Relaxed structures: Fd-3m ZnCr2O4(100) on Fdd2 Sr3P4(110)

2 cells of ZnCr2O4(100) on 1 of Sr3P4(110), with [011] along [001]; the film is strained by −0.4% and −4.3% in the plane and +2.7% along its normal. The learned potential PET-MAD placed the film on the substrate, for up to three pairs of terminations. DFT then relaxed up to 6 Å on each side of the interface, with the rest of the substrate held and the rest of the film rigid, and the same atoms of each slab alone.

The interface (36 Cr, 72 O, 32 P, 24 Sr and 18 Zn atoms), relaxed in r2SCAN+rVV10:
182
Lattice="5.837 0 0 0 11.2349 0 0 0 56" pbc="T T F"
P 1.218 2.711 7.081
Sr 0.048 0.093 7.859
Sr 1.423 5.525 7.894
P 1.481 8.572 8.632
P 2.832 10.353 8.666
P 5.675 3.039 8.752
Sr 2.848 2.288 9.582
Sr 4.361 8.088 9.84
P 2.929 5.511 10.445
P 1.447 7.202 10.486
P 5.812 1.627 10.59
Sr 0.012 4.585 11.479
Sr 1.481 10.211 11.493
P 1.431 1.933 12.266
P 4.322 9.467 12.546
Sr 4.386 1.211 13.26
Sr 2.927 6.787 13.31
P 5.782 5.913 14.244
P 2.909 9.78 14.239
P 4.368 4.193 14.264
Sr 1.438 3.446 15.14
Sr 5.815 9.064 15.14
P 5.782 0.98 16.037
P 4.368 2.7 16.017
P 2.909 8.348 16.042
Sr 2.927 0.106 16.97
Sr 4.386 5.682 17.02
P 4.322 8.661 17.734
P 1.404 4.935 18.058
Sr 0.008 2.255 18.822
Sr 1.467 7.914 18.771
P 2.863 1.381 19.755
P 5.828 5.248 19.75
P 1.45 10.896 19.775
Sr 2.897 4.532 20.652
Sr 4.356 10.149 20.652
P 2.863 7.682 21.548
P 1.45 9.403 21.529
P 5.828 3.816 21.553
Sr 1.467 1.15 22.532
Sr 0.008 6.809 22.482
P 1.4 4.129 23.246
P 4.409 0.369 23.602
Sr 4.34 3.382 24.155
Sr 2.935 8.934 24.359
P 2.906 0.661 25.2
P 4.415 6.479 25.276
P 0.042 8.13 25.428
Sr 5.762 0.032 26.474
P 4.201 4.856 26.73
Sr 1.484 5.974 26.978
P 2.813 10.54 26.999
P 5.587 3.255 27.136
Sr 2.462 2.393 27.609
Sr 4.586 8.117 28.397
O 0.799 1.219 28.879
P 3.849 11.067 28.931
O 0.232 6.343 28.953
O 3.141 6.372 28.962
Cr 4.581 5.099 29.108
Cr 5.027 2.09 29.228
O 3.52 3.454 29.422
Zn 2.035 0.727 30.245
Zn 1.705 6.441 30.244
O 4.935 4.928 31.135
O 4.849 8.04 31.124
O 4.973 2.29 31.2
Cr 3.465 3.611 31.332
Cr 0.532 3.618 31.423
Cr 3.454 9.356 31.415
O 2.012 2.284 31.519
O 1.975 4.933 31.501
O 1.946 7.969 31.474
Cr 0.429 9.264 31.54
O 4.915 10.556 31.46
O 1.909 10.577 31.588
Zn 4.892 6.493 32.323
Zn 4.932 0.873 32.514
O 3.376 3.639 33.348
O 0.625 3.642 33.356
O 0.635 9.241 33.433
O 3.348 9.226 33.359
Cr 2.012 2.235 33.499
Cr 2.003 5.051 33.487
Cr 1.994 7.818 33.478
Cr 1.993 10.668 33.532
O 0.601 6.443 33.611
O 3.387 6.437 33.614
O 0.642 0.849 33.67
O 3.366 0.831 33.658
Zn 4.901 3.65 34.542
Zn 4.881 9.259 34.557
O 1.994 2.13 35.499
O 2.013 5.157 35.498
O 1.994 7.747 35.499
O 2.013 10.774 35.498
Cr 0.544 0.834 35.624
Cr 3.463 0.834 35.624
Cr 0.544 6.452 35.624
Cr 3.463 6.452 35.624
O 4.931 5.157 35.749
O 4.931 10.774 35.749
O 4.912 2.13 35.75
O 4.912 7.747 35.75
Zn 2.003 3.644 36.717
Zn 2.003 9.261 36.717
O 0.445 0.843 37.643
O 3.562 0.826 37.643
O 3.562 6.444 37.643
O 0.445 6.461 37.643
Cr 4.922 2.24 37.765
Cr 4.922 5.048 37.768
Cr 4.922 7.857 37.765
Cr 4.922 10.666 37.768
O 3.562 3.635 37.891
O 0.445 3.652 37.891
O 0.445 9.27 37.891
O 3.562 9.252 37.891
Zn 2.003 0.835 38.817
Zn 2.003 6.452 38.817
O 4.931 2.348 39.784
O 4.912 4.938 39.785
O 4.931 7.966 39.784
O 4.912 10.556 39.785
Cr 0.544 3.643 39.91
Cr 3.463 3.643 39.91
Cr 0.544 9.26 39.91
Cr 3.463 9.26 39.91
O 2.013 2.348 40.035
O 1.994 4.939 40.036
O 2.013 7.965 40.035
O 1.994 10.556 40.036
Zn 4.922 0.835 41.003
Zn 4.922 6.453 41.003
O 0.643 3.635 41.928
O 3.363 3.652 41.928
O 0.643 9.252 41.928
O 3.363 9.27 41.928
Cr 2.003 2.24 42.054
Cr 2.003 5.048 42.051
Cr 2.003 7.857 42.054
Cr 2.003 10.666 42.051
O 0.643 0.826 42.176
O 3.363 0.844 42.176
O 0.643 6.444 42.176
O 3.363 6.461 42.176
Zn 4.921 3.557 43.082
Zn 4.921 9.174 43.082
O 1.998 2.14 44.068
O 1.991 5.155 44.085
O 1.998 7.758 44.068
O 1.991 10.773 44.085
Cr 0.537 0.859 44.184
Cr 3.47 0.857 44.202
O 4.94 5.131 44.228
Cr 0.537 6.476 44.184
Cr 3.47 6.475 44.202
O 4.94 10.748 44.228
O 4.932 2.106 44.353
O 4.932 7.724 44.353
Zn 1.889 3.618 45.309
Zn 1.889 9.236 45.309
Cr 4.932 4.89 46.105
Cr 4.932 10.507 46.105
O 3.604 0.728 46.199
O 3.604 6.345 46.199
O 0.422 0.731 46.324
O 0.422 6.349 46.324
O 3.517 3.636 46.444
O 3.517 9.254 46.444
O 0.346 3.57 46.49
O 0.346 9.187 46.49
Cr 4.928 2.135 46.656
Cr 4.928 7.752 46.656
Zn 2.023 0.304 47.315
Zn 2.023 5.921 47.315
Cr 3.283 3.539 48.401
Cr 3.283 9.156 48.401
O 4.369 2.178 48.474
O 4.369 7.796 48.474
O 2.339 4.91 48.836
O 2.339 10.528 48.836

The strained slab of Fd-3m ZnCr2O4(100) alone (36 Cr, 72 O and 18 Zn atoms), relaxed in r2SCAN+rVV10:
126
Lattice="5.837 0 0 0 11.2349 0 0 0 33.6" pbc="T T F"
O 0.475 0.832 6.904
O 3.536 6.346 6.902
Cr 5.17 2.144 7.26
O 3.624 3.43 7.325
Cr 4.631 4.997 7.259
O 0.333 3.718 7.354
Zn 1.608 0.783 8.319
Zn 2.431 6.472 8.332
O 4.977 2.27 9.19
O 4.903 4.964 9.183
O 4.923 7.965 9.24
O 4.941 10.516 9.243
Cr 3.483 3.57 9.255
Cr 0.56 3.667 9.275
Cr 0.477 9.223 9.428
Cr 3.551 9.259 9.431
O 2.011 2.285 9.461
O 2.033 4.953 9.459
O 2.021 7.944 9.46
O 2.009 10.538 9.458
Zn 4.92 0.786 10.424
Zn 4.956 6.455 10.415
O 0.652 3.633 11.305
O 3.392 3.606 11.291
O 0.654 9.24 11.335
O 3.38 9.235 11.337
Cr 2.013 2.227 11.445
Cr 2.031 5.013 11.445
Cr 2.021 7.815 11.461
Cr 2.014 10.661 11.46
O 0.643 0.817 11.598
O 3.381 0.808 11.601
O 0.657 6.43 11.598
O 3.396 6.426 11.596
Zn 4.936 3.62 12.474
Zn 4.936 9.238 12.517
O 2.01 2.107 13.452
O 2.029 5.134 13.451
O 2.01 7.724 13.452
O 2.029 10.751 13.451
Cr 0.56 0.811 13.577
Cr 3.478 0.811 13.577
Cr 0.56 6.428 13.577
Cr 3.478 6.429 13.577
O 4.928 2.107 13.703
O 4.947 5.134 13.702
O 4.928 7.724 13.703
O 4.947 10.751 13.702
Zn 2.019 3.621 14.67
Zn 2.019 9.238 14.67
O 0.461 0.82 15.596
O 3.578 0.803 15.596
O 0.461 6.438 15.596
O 3.578 6.42 15.596
Cr 4.938 2.216 15.718
Cr 4.937 5.025 15.721
Cr 4.938 7.834 15.718
Cr 4.937 10.643 15.721
O 0.461 3.629 15.844
O 3.578 3.612 15.844
O 0.461 9.247 15.844
O 3.578 9.229 15.844
Zn 2.019 0.812 16.77
Zn 2.019 6.429 16.77
O 4.947 2.325 17.737
O 4.928 4.915 17.738
O 4.947 7.943 17.737
O 4.928 10.533 17.738
Cr 0.56 3.62 17.863
Cr 3.478 3.62 17.863
Cr 0.56 9.237 17.863
Cr 3.478 9.237 17.863
O 2.029 2.325 17.988
O 2.01 4.916 17.989
O 2.029 7.942 17.988
O 2.01 10.533 17.989
Zn 4.938 0.812 18.956
Zn 4.938 6.429 18.956
O 0.659 3.612 19.881
O 3.379 3.629 19.881
O 0.659 9.229 19.881
O 3.379 9.246 19.881
Cr 2.019 2.216 20.007
Cr 2.019 5.025 20.004
Cr 2.019 7.834 20.007
Cr 2.019 10.643 20.004
O 0.659 0.803 20.129
O 3.379 0.82 20.129
O 0.659 6.421 20.129
O 3.379 6.438 20.129
Zn 4.937 3.534 21.035
Zn 4.937 9.151 21.035
O 2.014 2.117 22.021
O 2.007 5.132 22.038
O 2.014 7.734 22.021
O 2.007 10.75 22.038
Cr 0.553 0.836 22.137
Cr 0.553 6.453 22.137
Cr 3.486 0.834 22.155
O 4.956 5.108 22.181
Cr 3.486 6.452 22.155
O 4.956 10.725 22.181
O 4.948 2.083 22.306
O 4.948 7.701 22.306
Zn 1.905 3.595 23.262
Zn 1.905 9.213 23.262
Cr 4.948 4.867 24.058
Cr 4.948 10.484 24.058
O 3.62 0.705 24.152
O 3.62 6.322 24.152
O 0.438 0.708 24.277
O 0.438 6.325 24.277
O 0.362 3.547 24.443
O 3.532 3.613 24.397
O 0.362 9.164 24.443
O 3.532 9.231 24.397
Cr 4.944 2.112 24.609
Cr 4.944 7.729 24.609
Zn 2.039 0.281 25.268
Zn 2.039 5.898 25.268
O 4.385 2.155 26.427
Cr 3.299 3.516 26.354
O 4.385 7.773 26.427
Cr 3.299 9.133 26.354
O 2.354 4.887 26.789
O 2.354 10.505 26.789

The interface (36 Cr, 72 O, 32 P, 24 Sr and 18 Zn atoms), relaxed in r2SCAN+rVV10:
182
Lattice="5.837 0 0 0 11.2349 0 0 0 56" pbc="T T F"
P 1.218 2.711 6.957
Sr 0.048 0.093 7.735
Sr 1.423 5.525 7.77
P 1.481 8.572 8.508
P 2.832 10.353 8.542
P 5.675 3.039 8.628
Sr 2.848 2.288 9.458
Sr 4.361 8.088 9.716
P 2.929 5.511 10.321
P 1.447 7.202 10.361
P 5.812 1.627 10.466
Sr 0.012 4.585 11.355
Sr 1.481 10.211 11.369
P 1.431 1.933 12.142
P 4.322 9.467 12.422
Sr 4.386 1.211 13.136
Sr 2.927 6.787 13.186
P 4.368 4.193 14.139
P 5.782 5.913 14.12
P 2.909 9.78 14.114
Sr 1.438 3.446 15.016
Sr 5.815 9.064 15.016
P 5.782 0.98 15.913
P 4.368 2.7 15.893
P 2.909 8.348 15.918
Sr 2.927 0.106 16.846
Sr 4.386 5.682 16.896
P 4.322 8.661 17.61
P 1.404 4.935 17.934
Sr 1.467 7.914 18.647
Sr 0.008 2.255 18.698
P 2.863 1.381 19.631
P 5.828 5.248 19.626
P 1.45 10.896 19.651
Sr 2.897 4.532 20.528
Sr 4.356 10.149 20.528
P 5.828 3.816 21.429
P 2.863 7.682 21.424
P 1.45 9.403 21.404
Sr 1.467 1.15 22.408
Sr 0.008 6.809 22.358
P 1.394 4.127 23.132
P 4.352 0.356 23.569
Sr 4.364 3.375 24.091
Sr 2.826 8.953 24.18
P 4.23 6.385 24.961
P 2.855 0.629 25.172
P 5.697 8.101 25.16
Sr 5.636 0.068 26.495
Sr 1.145 5.845 26.584
P 4.032 4.926 26.65
P 2.631 10.381 26.876
P 5.425 3.313 27.079
Sr 2.409 2.491 27.518
Sr 4.127 7.848 27.717
P 3.661 10.532 28.91
O 0.816 1.106 28.958
O 5.823 6.75 28.974
O 2.881 6.309 29.137
Zn 4.909 1.307 29.669
O 3.227 2.425 29.688
Cr 2.193 0.798 30.149
Cr 1.352 6.271 30.056
Zn 4.407 6.139 30.284
O 1.74 4.741 31.343
O 1.596 7.704 31.326
O 1.607 10.423 31.317
Cr 3.17 3.286 31.44
Cr 3.097 9.119 31.388
Cr 0.162 9.079 31.502
O 1.664 2.034 31.614
Cr 0.302 3.397 31.586
O 4.643 4.695 31.566
O 4.529 7.733 31.575
O 4.703 2.058 31.687
O 4.559 10.356 31.682
Zn 1.667 6.213 32.697
Zn 1.607 0.481 32.787
O 0.108 9.026 33.448
O 3.143 9.008 33.416
O 0.128 3.436 33.525
O 3.233 3.425 33.472
Cr 4.587 2.005 33.634
Cr 4.58 4.813 33.616
Cr 4.548 7.639 33.588
Cr 4.536 10.406 33.62
O 0.055 0.569 33.829
O 3.215 0.592 33.805
O 0.086 6.244 33.777
O 3.221 6.214 33.783
Zn 1.71 3.397 34.677
Zn 1.649 9.014 34.674
O 4.569 1.887 35.638
O 4.55 4.915 35.639
O 4.569 7.505 35.638
O 4.55 10.532 35.639
Cr 0.182 0.593 35.764
Cr 3.1 0.593 35.764
Cr 0.182 6.21 35.764
Cr 3.1 6.21 35.764
O 1.651 1.888 35.889
O 1.632 4.914 35.89
O 1.651 7.505 35.889
O 1.632 10.532 35.89
Zn 4.56 3.4 36.857
Zn 4.56 9.018 36.857
O 0.281 0.601 37.782
O 3.001 0.584 37.782
O 0.281 6.218 37.782
O 3.001 6.201 37.782
Cr 1.641 1.996 37.908
Cr 1.641 4.805 37.905
Cr 1.641 7.614 37.908
Cr 1.641 10.422 37.905
O 0.281 3.409 38.031
O 3.001 3.392 38.031
O 0.281 9.027 38.031
O 3.001 9.009 38.031
Zn 4.56 0.592 38.956
Zn 4.56 6.21 38.956
O 1.632 2.106 39.924
O 1.651 4.696 39.923
O 1.632 7.723 39.924
O 1.651 10.313 39.923
Cr 0.182 3.401 40.049
Cr 3.101 3.401 40.049
Cr 0.182 9.019 40.049
Cr 3.101 9.019 40.049
O 4.55 2.106 40.175
O 4.569 4.696 40.175
O 4.55 7.723 40.175
O 4.569 10.314 40.175
Zn 1.641 0.592 41.142
Zn 1.641 6.209 41.142
O 0.083 3.392 42.068
O 3.2 3.409 42.068
O 0.083 9.01 42.068
O 3.2 9.027 42.068
Cr 4.56 1.996 42.191
Cr 4.559 4.805 42.194
Cr 4.56 7.614 42.191
Cr 4.559 10.422 42.194
O 0.083 0.583 42.316
O 3.2 0.601 42.316
O 0.083 6.201 42.316
O 3.2 6.218 42.316
Zn 1.643 3.477 43.223
Zn 1.643 9.095 43.223
O 4.545 1.894 44.215
O 4.559 4.9 44.215
O 4.545 7.512 44.215
O 4.559 10.517 44.215
Cr 0.201 0.593 44.318
Cr 3.107 0.559 44.336
Cr 0.201 6.21 44.318
Cr 3.107 6.176 44.336
O 1.704 1.92 44.384
O 1.704 7.537 44.384
O 1.656 4.932 44.493
O 1.656 10.55 44.493
Zn 4.408 3.405 45.451
Zn 4.408 9.022 45.451
O 0.321 0.723 46.255
Cr 1.706 2.124 46.282
O 0.321 6.341 46.255
Cr 1.706 7.742 46.282
O 2.97 0.66 46.548
O 0.243 3.359 46.546
O 2.97 6.277 46.548
O 0.243 8.976 46.546
O 2.873 3.523 46.696
Cr 1.545 4.907 46.721
O 2.873 9.14 46.696
Cr 1.545 10.525 46.721
Zn 4.732 0.774 47.623
Zn 4.732 6.392 47.623
Cr 5.507 3.49 48.405
Cr 5.507 9.107 48.405
O 0.439 5.07 48.459
O 0.439 10.687 48.459
O 4.701 2.09 48.962
O 4.701 7.707 48.962

The strained slab of Fd-3m ZnCr2O4(100) alone (36 Cr, 72 O and 18 Zn atoms), relaxed in r2SCAN+rVV10:
126
Lattice="5.837 0 0 0 11.2349 0 0 0 33.6" pbc="T T F"
O 0.275 0.644 7.044
O 0.277 6.26 7.044
O 3.14 2.073 7.487
O 3.142 7.69 7.487
Cr 1.804 0.881 7.814
Cr 1.805 6.499 7.814
Zn 4.575 0.675 8.091
Zn 4.576 6.292 8.091
O 1.651 4.622 9.046
O 1.651 10.239 9.046
Cr 3.094 3.194 9.187
Cr 3.094 8.811 9.187
O 4.551 4.627 9.341
O 4.551 10.245 9.341
O 1.579 1.939 9.4
Cr 0.216 3.354 9.386
O 1.579 7.556 9.4
Cr 0.216 8.972 9.386
O 4.622 2.015 9.552
O 4.622 7.633 9.551
Zn 1.611 0.315 10.519
Zn 1.611 5.932 10.519
O 0.087 3.39 11.3
O 3.163 3.368 11.256
O 0.087 9.008 11.3
O 3.162 8.986 11.256
Cr 4.517 4.756 11.409
Cr 4.517 10.374 11.409
Cr 4.539 1.962 11.464
Cr 4.539 7.58 11.463
O 0.05 0.533 11.612
O 3.179 0.535 11.602
O 0.05 6.15 11.612
O 3.179 6.153 11.602
Zn 1.662 3.327 12.486
Zn 1.662 8.944 12.486
O 4.542 1.821 13.449
O 4.542 7.439 13.449
O 4.522 4.848 13.45
O 4.522 10.466 13.45
Cr 0.154 0.526 13.575
Cr 3.073 0.527 13.575
Cr 0.154 6.144 13.575
Cr 3.073 6.144 13.575
O 1.623 1.821 13.7
O 1.604 4.848 13.701
O 1.623 7.439 13.7
O 1.604 10.466 13.701
Zn 4.532 3.334 14.668
Zn 4.532 8.952 14.668
O 0.254 0.535 15.594
O 2.974 0.517 15.594
O 2.974 6.135 15.594
O 0.254 6.152 15.594
Cr 1.613 1.93 15.719
Cr 1.613 4.739 15.717
Cr 1.613 7.547 15.719
Cr 1.613 10.356 15.717
O 0.253 3.343 15.842
O 2.974 3.326 15.842
O 2.974 8.943 15.842
O 0.253 8.96 15.842
Zn 4.532 0.526 16.768
Zn 4.532 6.143 16.768
O 1.604 2.04 17.736
O 1.623 4.63 17.735
O 1.604 7.657 17.736
O 1.623 10.247 17.735
Cr 0.154 3.335 17.861
Cr 3.073 3.335 17.861
Cr 0.154 8.953 17.861
Cr 3.073 8.953 17.861
O 4.522 2.039 17.987
O 4.542 4.63 17.986
O 4.522 7.657 17.987
O 4.542 10.248 17.986
Zn 1.614 0.525 18.954
Zn 1.614 6.143 18.954
O 0.055 3.326 19.879
O 3.172 3.343 19.879
O 0.055 8.944 19.879
O 3.172 8.961 19.879
Cr 4.532 1.93 20.002
Cr 4.532 4.739 20.005
Cr 4.532 7.547 20.002
Cr 4.532 10.356 20.005
O 0.055 0.517 20.127
O 3.172 0.534 20.127
O 0.055 6.135 20.127
O 3.172 6.152 20.127
Zn 1.615 3.411 21.034
Zn 1.615 9.029 21.034
O 4.517 1.828 22.026
O 4.531 4.834 22.026
O 4.517 7.445 22.026
O 4.531 10.451 22.026
Cr 0.173 0.526 22.129
Cr 3.079 0.492 22.148
Cr 0.173 6.144 22.129
Cr 3.079 6.11 22.148
O 1.677 1.854 22.196
O 1.677 7.471 22.196
O 1.628 4.866 22.304
O 1.628 10.483 22.304
Zn 4.38 3.338 23.262
Zn 4.38 8.956 23.262
O 0.293 0.657 24.066
Cr 1.679 2.058 24.094
O 0.293 6.274 24.066
Cr 1.679 7.675 24.094
O 2.943 0.593 24.359
O 0.215 3.293 24.358
O 2.943 6.211 24.359
O 0.215 8.91 24.358
O 2.845 3.456 24.507
Cr 1.517 4.841 24.532
O 2.845 9.074 24.507
Cr 1.517 10.459 24.532
Zn 4.705 0.708 25.434
Zn 4.705 6.325 25.434
Cr 5.48 3.423 26.216
Cr 5.48 9.041 26.216
O 0.411 5.003 26.271
O 0.411 10.621 26.271
O 4.673 2.023 26.773
O 4.673 7.641 26.773
